Relaxed point defects in WTeZn4N4 (I-4)

Each is one defect in a periodic cell, named by the atoms that it adds and removes. Nearby atoms may have rearranged, and its site needn't be the most stable one. Unless it was free, the lattice is the bulk crystal's, which may come from another functional.

One Zn vacancy (N32Te8W8Zn31), relaxed in r2SCAN:
79
Lattice="-7.7198 7.7198 0 -7.7198 -7.7198 0 23.1593 0 9.6641" pbc="T T T"
Zn -9.443 -3.008 0.245
Zn -5.917 2.888 0.254
Zn -9.554 4.841 0.276
N 0.21 1.623 0.767
N -8.445 -1.397 1.095
N -0.692 -1.305 1.108
N -7.044 1.329 1.076
Te -3.868 0.015 1.191
Te -11.72 0.088 1.164
N -2.495 -4.52 1.288
N -2.562 3.168 1.29
N -5.251 4.556 1.265
N -5.11 -2.973 1.484
Zn -0.979 -5.681 2.103
Zn 0.958 -1.99 2.092
Zn -6.755 -2.009 2.16
Zn -1.127 2.004 2.213
W -3.827 -3.819 2.448
W -3.9 3.871 2.392
Zn -2.116 6.8 2.615
Zn -2.06 -0.967 2.696
Zn -5.689 0.976 2.678
Zn 2.389 0.887 3.152
N 3.152 -5.211 3.518
N 4.509 -2.477 3.485
Te 0.009 -3.846 3.57
N -3.109 -2.465 3.583
Te 0.031 3.823 3.575
N 1.34 -0.691 3.747
N -1.384 0.657 3.748
N 6.347 0.691 3.686
N 3.245 2.569 3.661
N 1.366 7.064 3.724
Zn 2.937 5.936 4.519
Zn 4.791 -5.867 4.574
Zn 2.861 -1.918 4.573
Zn 4.935 1.89 4.621
W 7.71 0.023 4.812
W -0.025 -0.013 4.86
Zn 5.932 -2.873 5.01
Zn 1.784 -4.847 5.09
Zn 5.928 4.825 5.105
Zn 1.823 2.957 5.158
N 7.045 -1.361 5.895
N 8.382 1.381 5.939
N 5.258 -4.479 6.035
Te 3.83 -0.012 5.975
N 0.663 1.351 5.952
N 7.063 6.319 6.005
Te 11.578 0.006 6.054
N 10.283 -3.145 6.17
N 5.328 3.189 6.212
N 10.097 4.504 6.168
Zn 8.707 -1.993 6.946
Zn 14.434 2.066 6.948
Zn 8.76 5.745 6.929
Zn 6.836 2.101 7.078
W 11.608 3.884 7.183
W 11.632 -3.857 7.269
Zn 5.636 -1.069 7.427
Zn 9.749 -6.805 7.527
Zn 13.393 -0.955 7.54
Zn 9.761 1.013 7.551
N 11.085 2.452 8.136
N 10.884 -5.234 8.323
N 12.341 -2.526 8.407
N 6.24 0.573 8.413
Te 15.44 3.882 8.427
N 12.285 5.199 8.38
N 9.068 -0.645 8.508
N 16.77 -0.804 8.552
N 14.073 0.68 8.566
Te 15.853 -4.465 9.142
Zn 20.225 1.788 9.339
Zn 18.358 -1.908 9.431
Zn 10.608 -1.827 9.365
Zn 12.528 1.904 9.396
W 7.604 -0.006 9.541
W 15.418 -0.043 9.654
